Relaxed surfaces of V2O5 (C2/c)

Miller indices refer to the conventional cell with roughly a = 12.0 Å, b = 4.7 Å, c = 5.3 Å, beta = 104.3°. A slab's termination, or an adsorbate's site, needn't be the most stable one. Unless it was free, the lattice is the bulk crystal's, which may come from another functional.

A (111) slab with H2O added as an adsorbate (H2O61V24), relaxed in r2SCAN+U with the first 28 atoms held:
87
Lattice="9.176 0 0 1.0476 9.7965 0 0 0 23.4838" pbc="T T F"
O 5.525 1.71 5.803
O 7.366 3.787 5.857
O 2.769 8.149 6.013
O 8.941 0.212 6.21
O 4.863 5.169 6.184
O 0.869 5.835 6.452
O 2.603 1.109 6.62
O 7.514 6.361 6.627
O 5.5 8.343 6.729
V 6.333 2.608 6.811
O 0.519 3.152 6.786
V 8.43 4.808 6.787
V 3.954 9.229 6.872
V 1.902 7.044 7.076
O 2.891 3.768 7.343
O 7.921 8.844 7.41
V 1.818 2.567 7.641
V 8.492 0.184 7.712
V 4.493 4.962 7.699
V 6.855 7.638 7.673
O 7.365 1.587 7.754
O 3.143 6.278 7.896
O 5.22 3.289 8.04
O 1.028 8.104 8.131
O 8.002 4.498 8.308
O 3.655 9.067 8.445
O 5.822 5.872 8.546
O 0.739 0.933 8.57
O 3.069 1.895 9.241
O 8.121 6.908 9.223
O 1.009 3.414 9.309
O 6.05 8.335 9.295
O 3.63 4.526 9.817
O 8.747 9.469 9.796
V 1.781 0.355 10.11
O 5.563 1.395 10.114
V 4.35 2.674 10.111
V 6.907 5.273 10.068
O 1.473 6.291 10.109
V 9.475 7.579 10.083
O 5.992 3.957 10.369
O 1.887 8.864 10.449
O 8.006 2.152 10.621
O 3.957 7.026 10.572
V 7.088 0.832 10.908
V 0.471 3.42 10.866
O 8.436 4.706 10.855
V 3.034 5.727 10.912
V 5.571 8.31 10.892
O 4.387 9.602 10.905
O 1.181 1.575 11.181
O 6.296 6.433 11.185
O 3.822 2.68 11.672
O 8.983 7.561 11.674
O 6.912 8.992 11.737
O 1.746 4.188 11.756
O 8.161 0.234 12.441
O 4.102 5.156 12.426
O 5.987 1.595 12.654
O 2.184 6.754 12.665
O 4.846 7.779 12.859
O 8.772 2.799 12.98
O 2.701 9.573 13.08
O 6.652 4.499 13.244
V 0.335 1.11 13.297
V 3.012 3.5 13.35
V 5.529 5.919 13.276
V 8.208 8.272 13.293
O 1.934 2.29 13.632
O 7.156 7.037 13.568
V 3.955 8.827 13.902
V 5.558 1.282 14.175
O 4.313 2.908 14.209
V 7.665 3.478 14.189
O 9.568 7.702 14.202
V 1.909 6.611 14.258
O 2.302 4.906 14.378
O 7.494 9.548 14.36
O 3.923 0.25 14.512
O 9.151 0.892 14.813
O 5.089 5.893 14.781
O 3.115 7.724 15.007
O 6.648 2.307 15.111
O 8.477 4.358 15.247
H 9.602 5.408 16.068
O 1.014 6.18 16.218
H 9.61 6.893 16.505

A (111) slab with NH3 added as an adsorbate (H3NO60V24), relaxed in r2SCAN+U with the first 28 atoms held:
88
Lattice="9.176 0 0 1.0476 9.7965 0 0 0 23.4838" pbc="T T F"
O 5.525 1.71 5.803
O 7.366 3.787 5.857
O 2.769 8.149 6.013
O 8.941 0.212 6.21
O 4.863 5.169 6.184
O 0.869 5.835 6.452
O 2.603 1.109 6.62
O 7.514 6.361 6.627
O 5.5 8.343 6.729
V 6.333 2.608 6.811
O 0.519 3.152 6.786
V 8.43 4.808 6.787
V 3.954 9.229 6.872
V 1.902 7.044 7.076
O 2.891 3.768 7.343
O 7.921 8.844 7.41
V 1.818 2.567 7.641
V 8.492 0.184 7.712
V 4.493 4.962 7.699
V 6.855 7.638 7.673
O 7.365 1.587 7.754
O 3.143 6.278 7.896
O 5.22 3.289 8.04
O 1.028 8.104 8.131
O 8.002 4.498 8.308
O 3.655 9.067 8.445
O 5.822 5.872 8.546
O 0.739 0.933 8.57
O 3.081 1.888 9.247
O 8.125 6.915 9.227
O 1.011 3.402 9.302
O 6.07 8.342 9.3
O 3.631 4.508 9.8
O 8.744 9.467 9.815
V 1.785 0.353 10.105
V 4.355 2.666 10.127
V 6.909 5.266 10.062
O 1.466 6.295 10.08
V 9.468 7.586 10.09
O 5.555 1.386 10.161
O 5.992 3.951 10.365
O 1.886 8.865 10.445
O 3.977 7.012 10.512
O 7.99 2.141 10.633
O 8.437 4.71 10.841
V 7.091 0.821 10.947
V 0.479 3.426 10.869
V 3.034 5.733 10.865
V 5.582 8.311 10.899
O 4.392 9.592 10.906
O 1.188 1.577 11.17
O 6.306 6.435 11.176
O 3.831 2.688 11.695
O 1.743 4.211 11.73
O 8.983 7.561 11.696
O 6.917 8.989 11.777
O 4.075 5.147 12.404
O 8.149 0.243 12.47
O 2.213 6.812 12.537
O 5.942 1.562 12.776
O 4.835 7.74 12.798
O 8.833 2.825 12.911
O 2.672 9.58 13.038
O 6.649 4.54 13.147
V 5.501 5.909 13.241
V 0.357 1.142 13.283
V 3.054 3.513 13.348
V 8.211 8.256 13.319
O 1.976 2.302 13.623
O 7.12 7.082 13.587
V 3.94 8.814 13.83
V 7.736 3.585 14.105
V 1.918 6.642 14.112
V 5.635 1.267 14.34
O 4.319 2.988 14.266
O 9.546 7.547 14.263
O 3.92 0.197 14.42
O 2.242 4.978 14.372
O 7.567 9.538 14.452
O 9.205 0.942 14.81
O 5.084 5.871 14.756
O 3.102 7.727 14.955
O 6.813 2.41 15.075
O 8.542 4.533 15.082
N 5.031 1.305 16.563
H 4.243 0.723 16.818
H 4.8 2.268 16.778
H 5.83 1.049 17.13

A (111) slab with NH3 added as an adsorbate (H3NO60V24), relaxed in r2SCAN+U with the first 28 atoms held:
88
Lattice="9.176 0 0 1.0476 9.7965 0 0 0 23.4838" pbc="T T F"
O 5.525 1.71 5.803
O 7.366 3.787 5.857
O 2.769 8.149 6.013
O 8.941 0.212 6.21
O 4.863 5.169 6.184
O 0.869 5.835 6.452
O 2.603 1.109 6.62
O 7.514 6.361 6.627
O 5.5 8.343 6.729
V 6.333 2.608 6.811
O 0.519 3.152 6.786
V 8.43 4.808 6.787
V 3.954 9.229 6.872
V 1.902 7.044 7.076
O 2.891 3.768 7.343
O 7.921 8.844 7.41
V 1.818 2.567 7.641
V 8.492 0.184 7.712
V 4.493 4.962 7.699
V 6.855 7.638 7.673
O 7.365 1.587 7.754
O 3.143 6.278 7.896
O 5.22 3.289 8.04
O 1.028 8.104 8.131
O 8.002 4.498 8.308
O 3.655 9.067 8.445
O 5.822 5.872 8.546
O 0.739 0.933 8.57
O 3.071 1.894 9.24
O 8.122 6.909 9.225
O 1.01 3.414 9.308
O 6.053 8.334 9.296
O 3.629 4.524 9.821
O 8.749 9.467 9.798
V 1.783 0.355 10.11
O 5.566 1.394 10.118
V 4.349 2.676 10.113
V 6.907 5.271 10.067
O 1.472 6.291 10.106
V 9.475 7.58 10.083
O 5.992 3.955 10.368
O 1.889 8.864 10.448
O 8.008 2.15 10.624
O 3.958 7.026 10.57
V 7.088 0.832 10.911
V 0.472 3.42 10.866
O 8.435 4.704 10.854
V 3.031 5.732 10.913
V 5.574 8.31 10.894
O 4.391 9.602 10.905
O 1.182 1.575 11.181
O 6.296 6.432 11.185
O 3.822 2.676 11.673
O 8.986 7.557 11.679
O 6.917 8.99 11.74
O 1.746 4.184 11.757
O 8.165 0.229 12.445
O 4.102 5.151 12.425
O 5.996 1.593 12.656
O 2.192 6.743 12.659
O 4.85 7.775 12.853
O 8.775 2.794 12.978
O 2.703 9.573 13.075
O 6.644 4.497 13.222
V 0.335 1.11 13.299
V 5.523 5.911 13.271
V 8.212 8.258 13.295
V 3.013 3.498 13.351
O 1.936 2.288 13.636
O 7.151 7.036 13.569
V 3.963 8.832 13.891
V 5.567 1.274 14.176
O 4.315 2.908 14.21
V 7.658 3.48 14.178
O 9.561 7.654 14.216
V 1.918 6.616 14.263
O 2.312 4.904 14.385
O 7.505 9.542 14.361
O 3.931 0.252 14.51
O 9.156 0.886 14.817
O 5.089 5.883 14.781
O 3.138 7.735 15.005
O 6.647 2.304 15.116
O 8.455 4.374 15.223
H 9.588 5.583 16.272
N 1.162 6.268 16.352
H 0.795 7.103 16.79
H 1.885 5.88 16.944
